Relaxed surfaces of HfN (Fm-3m)

Miller indices refer to the conventional cell with roughly a = 4.5 Å. A slab's termination, or an adsorbate's site, needn't be the most stable one. Unless it was free, the lattice is the bulk crystal's, which may come from another functional.

A (100) slab (6 Hf and 6 N atoms), relaxed in r2SCAN:
12
Lattice="3.1999 0 0 0 3.1999 0 0 0 26.3134" pbc="T T F"
N 1.6 1.6 7.423
Hf 0 0 7.62
N 0 0 9.73
Hf 1.6 1.6 9.787
Hf 0 0 11.968
N 1.6 1.6 12.086
N 0 0 14.228
Hf 1.6 1.6 14.345
Hf 0 0 16.526
N 1.6 1.6 16.583
Hf 1.6 1.6 18.693
N 0 0 18.891
